Relaxed structures from a DFT study of MoO2(acac) adsorbed on Mo(111)

They can include metastable forms and reference structures, such as a clean host or a free molecule. Learned potentials proposed many of the starting structures, and made any amorphous part.

A slab (C5H7Mo109O4), relaxed in rev-vdW-DF2 with the first 54 atoms held:
125
Lattice="13.3588 0 0 -6.6794 11.5691 0 0 0 27.5" pbc="T T F"
Mo 0 2.571 6
Mo 4.453 2.571 6
Mo 8.906 2.571 6
Mo -2.226 6.427 6
Mo 2.227 6.427 6
Mo 6.679 6.427 6
Mo -4.453 10.284 6
Mo 0 10.284 6
Mo 4.453 10.284 6
Mo 2.227 1.286 6.909
Mo 6.679 1.286 6.909
Mo 11.132 1.286 6.909
Mo 0 5.142 6.909
Mo 4.453 5.142 6.909
Mo 8.906 5.142 6.909
Mo -2.226 8.998 6.909
Mo 2.226 8.998 6.909
Mo 6.679 8.998 6.909
Mo 0 0 7.818
Mo 4.453 0 7.818
Mo 8.906 0 7.818
Mo -2.227 3.856 7.818
Mo 2.226 3.856 7.818
Mo 6.679 3.856 7.818
Mo -4.453 7.713 7.818
Mo 0 7.713 7.818
Mo 4.453 7.713 7.818
Mo 0 2.571 8.727
Mo 4.453 2.571 8.727
Mo 8.906 2.571 8.727
Mo -2.226 6.427 8.727
Mo 2.227 6.427 8.727
Mo 6.679 6.427 8.727
Mo -4.453 10.284 8.727
Mo 0 10.284 8.727
Mo 4.453 10.284 8.727
Mo 2.227 1.286 9.636
Mo 6.679 1.286 9.636
Mo 11.132 1.286 9.636
Mo 0 5.142 9.636
Mo 4.453 5.142 9.636
Mo 8.906 5.142 9.636
Mo -2.226 8.998 9.636
Mo 2.226 8.998 9.636
Mo 6.679 8.998 9.636
Mo 0 0 10.545
Mo 4.453 0 10.545
Mo 8.906 0 10.545
Mo -2.227 3.856 10.545
Mo 2.226 3.856 10.545
Mo 6.679 3.856 10.545
Mo -4.453 7.713 10.545
Mo 0 7.713 10.545
Mo 4.453 7.713 10.545
Mo 8.91 2.571 11.449
Mo -0.008 2.566 11.467
Mo 4.46 2.566 11.464
Mo -2.236 6.422 11.468
Mo 2.227 6.427 11.463
Mo 6.685 6.424 11.468
Mo -4.451 10.285 11.459
Mo 0.003 10.292 11.468
Mo 4.453 10.29 11.466
Mo 2.228 1.28 12.377
Mo 6.702 1.291 12.371
Mo 11.124 1.28 12.396
Mo -0.001 5.14 12.389
Mo 4.452 5.145 12.388
Mo 8.895 5.141 12.395
Mo -2.227 9.007 12.384
Mo 2.229 8.993 12.388
Mo 6.678 8.995 12.388
Mo 4.482 0.02 13.302
Mo 8.909 0.019 13.305
Mo 2.225 3.843 13.284
Mo 6.692 3.838 13.281
Mo 11.112 3.845 13.312
Mo -0.006 7.715 13.283
Mo 4.459 7.715 13.292
Mo 8.901 7.707 13.296
Mo 6.666 11.568 13.299
Mo 0.005 2.554 14.239
Mo 4.474 2.591 14.216
Mo 8.907 2.584 14.244
Mo -2.233 6.436 14.236
Mo -4.452 10.283 14.242
Mo 0.026 10.284 14.223
Mo 2.216 6.414 14.265
Mo 6.685 6.385 14.277
Mo 4.426 10.302 14.265
Mo 2.249 1.277 15.01
Mo -0.006 5.135 15.005
Mo 4.431 5.14 15.008
Mo -2.222 9.023 15.008
Mo 2.225 8.98 15.01
Mo 6.671 8.991 15.004
Mo 8.92 5.227 15.144
Mo 6.657 1.242 15.152
Mo 11.188 1.252 15.153
Mo 2.214 3.836 15.731
Mo -0.013 7.706 15.728
Mo 4.464 7.716 15.735
Mo 4.382 0.001 15.793
Mo -2.178 3.874 15.827
Mo -4.45 7.815 15.769
Mo -6.604 11.519 15.768
Mo 6.552 3.882 15.89
Mo 2.189 11.454 15.892
Mo 9.005 2.683 16.828
O 10.925 2.132 16.998
O 9.592 4.59 16.987
C 6.101 1.246 17.389
C 7.262 0.36 17.512
C 6.071 2.686 17.693
H 5.174 0.746 17.775
O 8.542 0.874 17.751
O 7.296 3.358 17.781
H -0.566 10.138 17.918
H 1.191 9.917 18.1
C 0.361 10.625 18.256
H 4.034 2.825 18.354
C 5.026 3.2 18.649
H 4.994 4.299 18.645
H 0.29 10.839 19.339
H 5.235 2.858 19.681

A slab (C5H7Mo109O4), relaxed in rev-vdW-DF2 with the first 54 atoms held:
125
Lattice="13.3588 0 0 -6.6794 11.5691 0 0 0 27.5" pbc="T T F"
Mo 0 2.571 6
Mo 4.453 2.571 6
Mo 8.906 2.571 6
Mo -2.226 6.427 6
Mo 2.227 6.427 6
Mo 6.679 6.427 6
Mo -4.453 10.284 6
Mo 0 10.284 6
Mo 4.453 10.284 6
Mo 2.227 1.286 6.909
Mo 6.679 1.286 6.909
Mo 11.132 1.286 6.909
Mo 0 5.142 6.909
Mo 4.453 5.142 6.909
Mo 8.906 5.142 6.909
Mo -2.226 8.998 6.909
Mo 2.226 8.998 6.909
Mo 6.679 8.998 6.909
Mo 0 0 7.818
Mo 4.453 0 7.818
Mo 8.906 0 7.818
Mo -2.227 3.856 7.818
Mo 2.226 3.856 7.818
Mo 6.679 3.856 7.818
Mo -4.453 7.713 7.818
Mo 0 7.713 7.818
Mo 4.453 7.713 7.818
Mo 0 2.571 8.727
Mo 4.453 2.571 8.727
Mo 8.906 2.571 8.727
Mo -2.226 6.427 8.727
Mo 2.227 6.427 8.727
Mo 6.679 6.427 8.727
Mo -4.453 10.284 8.727
Mo 0 10.284 8.727
Mo 4.453 10.284 8.727
Mo 2.227 1.286 9.636
Mo 6.679 1.286 9.636
Mo 11.132 1.286 9.636
Mo 0 5.142 9.636
Mo 4.453 5.142 9.636
Mo 8.906 5.142 9.636
Mo -2.226 8.998 9.636
Mo 2.226 8.998 9.636
Mo 6.679 8.998 9.636
Mo 0 0 10.545
Mo 4.453 0 10.545
Mo 8.906 0 10.545
Mo -2.227 3.856 10.545
Mo 2.226 3.856 10.545
Mo 6.679 3.856 10.545
Mo -4.453 7.713 10.545
Mo 0 7.713 10.545
Mo 4.453 7.713 10.545
Mo 4.456 2.573 11.446
Mo 0.001 2.564 11.465
Mo 8.901 2.565 11.461
Mo -2.222 6.433 11.462
Mo 2.231 6.424 11.47
Mo 6.674 6.418 11.47
Mo -4.451 10.296 11.465
Mo -0.002 10.293 11.469
Mo 4.453 10.277 11.461
Mo 2.237 1.301 12.377
Mo 6.679 1.298 12.396
Mo 11.136 1.272 12.383
Mo -0.002 5.147 12.383
Mo 4.441 5.138 12.4
Mo 8.918 5.14 12.386
Mo -2.221 9.007 12.395
Mo 2.228 8.991 12.391
Mo 6.678 8.996 12.386
Mo 0.012 0 13.288
Mo 4.449 0.037 13.312
Mo 8.893 0.003 13.3
Mo 11.132 3.842 13.284
Mo 2.228 3.858 13.28
Mo 6.676 3.85 13.309
Mo -4.448 7.721 13.285
Mo 0.003 7.716 13.295
Mo 4.449 7.685 13.3
Mo 0.015 2.581 14.223
Mo 4.41 2.595 14.237
Mo 6.69 6.407 14.24
Mo -4.432 10.282 14.228
Mo 8.924 2.548 14.251
Mo -2.229 6.439 14.272
Mo 2.238 6.368 14.293
Mo -0.009 10.299 14.254
Mo 4.447 10.268 14.255
Mo 11.158 1.26 15.015
Mo -0.028 5.142 15.011
Mo 8.938 5.149 15.005
Mo -2.224 9.038 15.028
Mo 2.224 8.983 15.011
Mo 6.685 8.99 14.999
Mo 2.149 1.294 15.135
Mo 6.715 1.272 15.138
Mo 4.461 5.166 15.146
Mo 11.119 3.835 15.729
Mo -4.455 7.732 15.73
Mo 0.013 7.723 15.733
Mo 4.465 0.003 15.85
Mo 6.798 3.913 15.808
Mo 4.457 7.77 15.762
Mo 2.299 11.527 15.765
Mo 6.681 11.546 15.762
Mo 2.058 3.913 15.93
Mo 4.421 2.642 16.82
O 5.789 1.168 16.992
O 5.265 4.454 16.983
C 1.86 0.904 17.423
O 3.285 0.952 17.441
C 1.193 2.149 17.787
O 2.99 3.765 17.865
H -4.817 10.345 17.86
H 0.115 2.038 17.952
C 1.69 3.402 18.126
H -6.378 11.14 18.244
C -5.275 11.269 18.241
H 1.139 5.423 18.628
H -0.152 4.213 18.888
C 0.929 4.395 18.957
H -4.978 11.41 19.298
H 1.235 4.304 20.014

A slab (C5H7Mo109O4), relaxed in rev-vdW-DF2 with the first 54 atoms held:
125
Lattice="13.3588 0 0 -6.6794 11.5691 0 0 0 27.5" pbc="T T F"
Mo 0 2.571 6
Mo 4.453 2.571 6
Mo 8.906 2.571 6
Mo -2.226 6.427 6
Mo 2.227 6.427 6
Mo 6.679 6.427 6
Mo -4.453 10.284 6
Mo 0 10.284 6
Mo 4.453 10.284 6
Mo 2.227 1.286 6.909
Mo 6.679 1.286 6.909
Mo 11.132 1.286 6.909
Mo 0 5.142 6.909
Mo 4.453 5.142 6.909
Mo 8.906 5.142 6.909
Mo -2.226 8.998 6.909
Mo 2.226 8.998 6.909
Mo 6.679 8.998 6.909
Mo 0 0 7.818
Mo 4.453 0 7.818
Mo 8.906 0 7.818
Mo -2.227 3.856 7.818
Mo 2.226 3.856 7.818
Mo 6.679 3.856 7.818
Mo -4.453 7.713 7.818
Mo 0 7.713 7.818
Mo 4.453 7.713 7.818
Mo 0 2.571 8.727
Mo 4.453 2.571 8.727
Mo 8.906 2.571 8.727
Mo -2.226 6.427 8.727
Mo 2.227 6.427 8.727
Mo 6.679 6.427 8.727
Mo -4.453 10.284 8.727
Mo 0 10.284 8.727
Mo 4.453 10.284 8.727
Mo 2.227 1.286 9.636
Mo 6.679 1.286 9.636
Mo 11.132 1.286 9.636
Mo 0 5.142 9.636
Mo 4.453 5.142 9.636
Mo 8.906 5.142 9.636
Mo -2.226 8.998 9.636
Mo 2.226 8.998 9.636
Mo 6.679 8.998 9.636
Mo 0 0 10.545
Mo 4.453 0 10.545
Mo 8.906 0 10.545
Mo -2.227 3.856 10.545
Mo 2.226 3.856 10.545
Mo 6.679 3.856 10.545
Mo -4.453 7.713 10.545
Mo 0 7.713 10.545
Mo 4.453 7.713 10.545
Mo 4.458 2.571 11.449
Mo 0.005 2.566 11.462
Mo 8.896 2.565 11.467
Mo -2.224 6.428 11.463
Mo 2.23 6.425 11.469
Mo 6.671 6.421 11.466
Mo -4.449 10.293 11.465
Mo -0.001 10.288 11.467
Mo 4.452 10.283 11.46
Mo 2.243 1.296 12.37
Mo 6.67 1.281 12.401
Mo 11.129 1.275 12.375
Mo -0.001 5.143 12.387
Mo 4.44 5.14 12.393
Mo 8.909 5.139 12.385
Mo -2.22 8.996 12.394
Mo 2.221 8.991 12.393
Mo 6.676 9.004 12.382
Mo 0.026 0.015 13.293
Mo 4.461 0.02 13.307
Mo 2.234 3.848 13.28
Mo 6.659 3.847 13.309
Mo 11.132 3.846 13.283
Mo -4.453 7.713 13.282
Mo 0.003 7.711 13.301
Mo 4.446 7.702 13.296
Mo 2.207 11.565 13.302
Mo -0.001 2.582 14.2
Mo 8.912 2.552 14.238
Mo 6.685 6.436 14.225
Mo -4.43 10.279 14.213
Mo 4.449 10.276 14.249
Mo 4.454 2.587 14.251
Mo -2.229 6.413 14.269
Mo 2.235 6.37 14.287
Mo -0.03 10.301 14.276
Mo 11.142 1.274 15.005
Mo -0.006 5.12 15.027
Mo 8.91 5.136 15.001
Mo -2.236 8.992 15.022
Mo 2.219 8.983 15.01
Mo 6.685 9.011 15
Mo 2.221 1.272 15.125
Mo 4.451 5.22 15.13
Mo 6.725 1.25 15.159
Mo 11.124 3.828 15.732
Mo 0.014 7.716 15.738
Mo 8.895 7.705 15.73
Mo 6.747 3.883 15.817
Mo 4.459 7.798 15.769
Mo 2.291 11.517 15.77
Mo 6.6 11.554 15.76
Mo 2.036 3.789 15.938
Mo -2.359 11.491 15.892
Mo 4.595 2.773 16.842
O 6.473 2.132 17.003
O 5.198 4.665 16.976
C 2.694 0.586 17.428
C 1.646 1.652 17.423
H 0.634 1.244 17.648
O 4.029 0.975 17.724
O 2.979 3.606 17.857
H -5.36 10.538 17.928
C 1.757 2.98 17.971
H -3.653 10.116 18.129
C -4.381 10.934 18.248
H -0.207 3.187 18.802
C 0.818 3.533 18.998
H 0.828 4.631 18.986
H -4.436 11.207 19.318
H 1.111 3.193 20.008

A slab (C5H7Mo109O4), relaxed in rev-vdW-DF2 with the first 54 atoms held:
125
Lattice="13.3588 0 0 -6.6794 11.5691 0 0 0 27.5" pbc="T T F"
Mo 0 2.571 6
Mo 4.453 2.571 6
Mo 8.906 2.571 6
Mo -2.226 6.427 6
Mo 2.227 6.427 6
Mo 6.679 6.427 6
Mo -4.453 10.284 6
Mo 0 10.284 6
Mo 4.453 10.284 6
Mo 2.227 1.286 6.909
Mo 6.679 1.286 6.909
Mo 11.132 1.286 6.909
Mo 0 5.142 6.909
Mo 4.453 5.142 6.909
Mo 8.906 5.142 6.909
Mo -2.226 8.998 6.909
Mo 2.226 8.998 6.909
Mo 6.679 8.998 6.909
Mo 0 0 7.818
Mo 4.453 0 7.818
Mo 8.906 0 7.818
Mo -2.227 3.856 7.818
Mo 2.226 3.856 7.818
Mo 6.679 3.856 7.818
Mo -4.453 7.713 7.818
Mo 0 7.713 7.818
Mo 4.453 7.713 7.818
Mo 0 2.571 8.727
Mo 4.453 2.571 8.727
Mo 8.906 2.571 8.727
Mo -2.226 6.427 8.727
Mo 2.227 6.427 8.727
Mo 6.679 6.427 8.727
Mo -4.453 10.284 8.727
Mo 0 10.284 8.727
Mo 4.453 10.284 8.727
Mo 2.227 1.286 9.636
Mo 6.679 1.286 9.636
Mo 11.132 1.286 9.636
Mo 0 5.142 9.636
Mo 4.453 5.142 9.636
Mo 8.906 5.142 9.636
Mo -2.226 8.998 9.636
Mo 2.226 8.998 9.636
Mo 6.679 8.998 9.636
Mo 0 0 10.545
Mo 4.453 0 10.545
Mo 8.906 0 10.545
Mo -2.227 3.856 10.545
Mo 2.226 3.856 10.545
Mo 6.679 3.856 10.545
Mo -4.453 7.713 10.545
Mo 0 7.713 10.545
Mo 4.453 7.713 10.545
Mo -0.005 2.571 11.45
Mo 4.447 2.566 11.464
Mo 8.915 2.565 11.467
Mo -2.216 6.422 11.469
Mo 2.221 6.426 11.468
Mo 6.677 6.427 11.462
Mo -4.454 10.291 11.468
Mo 0 10.285 11.459
Mo 4.453 10.29 11.467
Mo 2.208 1.291 12.371
Mo 6.681 1.28 12.379
Mo 11.144 1.281 12.395
Mo 0.012 5.14 12.395
Mo 4.457 5.145 12.387
Mo 8.908 5.139 12.389
Mo -2.224 9.005 12.385
Mo 2.231 8.994 12.388
Mo 6.677 8.993 12.388
Mo -0.002 0.019 13.303
Mo 4.426 0.018 13.302
Mo -2.202 3.844 13.316
Mo 2.215 3.839 13.282
Mo 6.683 3.844 13.284
Mo -4.445 7.715 13.283
Mo 0.006 7.707 13.296
Mo 4.451 7.714 13.293
Mo 2.241 11.568 13.298
Mo 0.004 2.583 14.243
Mo 4.436 2.59 14.214
Mo 8.903 2.553 14.243
Mo -2.217 6.437 14.241
Mo -4.473 10.285 14.225
Mo 0.007 10.281 14.241
Mo 2.226 6.384 14.272
Mo 6.698 6.411 14.261
Mo 4.485 10.301 14.264
Mo 6.659 1.276 15.01
Mo 4.479 5.143 15.008
Mo 8.918 5.131 15.007
Mo -2.225 9.022 15.01
Mo 2.242 8.989 15.002
Mo 6.681 8.981 15.01
Mo 11.078 1.248 15.15
Mo -0.008 5.226 15.143
Mo 2.254 1.243 15.151
Mo 6.697 3.839 15.731
Mo -4.441 7.703 15.724
Mo 4.444 7.719 15.739
Mo 11.091 3.87 15.829
Mo -0.004 7.815 15.769
Mo 2.15 11.522 15.768
Mo -2.15 11.564 15.795
Mo 2.358 3.88 15.892
Mo 6.726 11.458 15.893
Mo -0.091 2.675 16.829
O 11.346 2.126 16.995
O -0.676 4.584 16.984
C 2.808 1.226 17.38
C 1.643 0.344 17.519
C 2.843 2.669 17.681
H 3.733 0.726 17.772
O 0.366 0.866 17.755
O 1.618 3.343 17.782
H -3.9 10.116 17.934
H -5.657 9.916 18.14
H 4.882 2.794 18.336
C -4.819 10.617 18.277
C 3.893 3.175 18.635
H 3.933 4.274 18.634
H -4.731 10.842 19.356
H 3.684 2.833 19.666
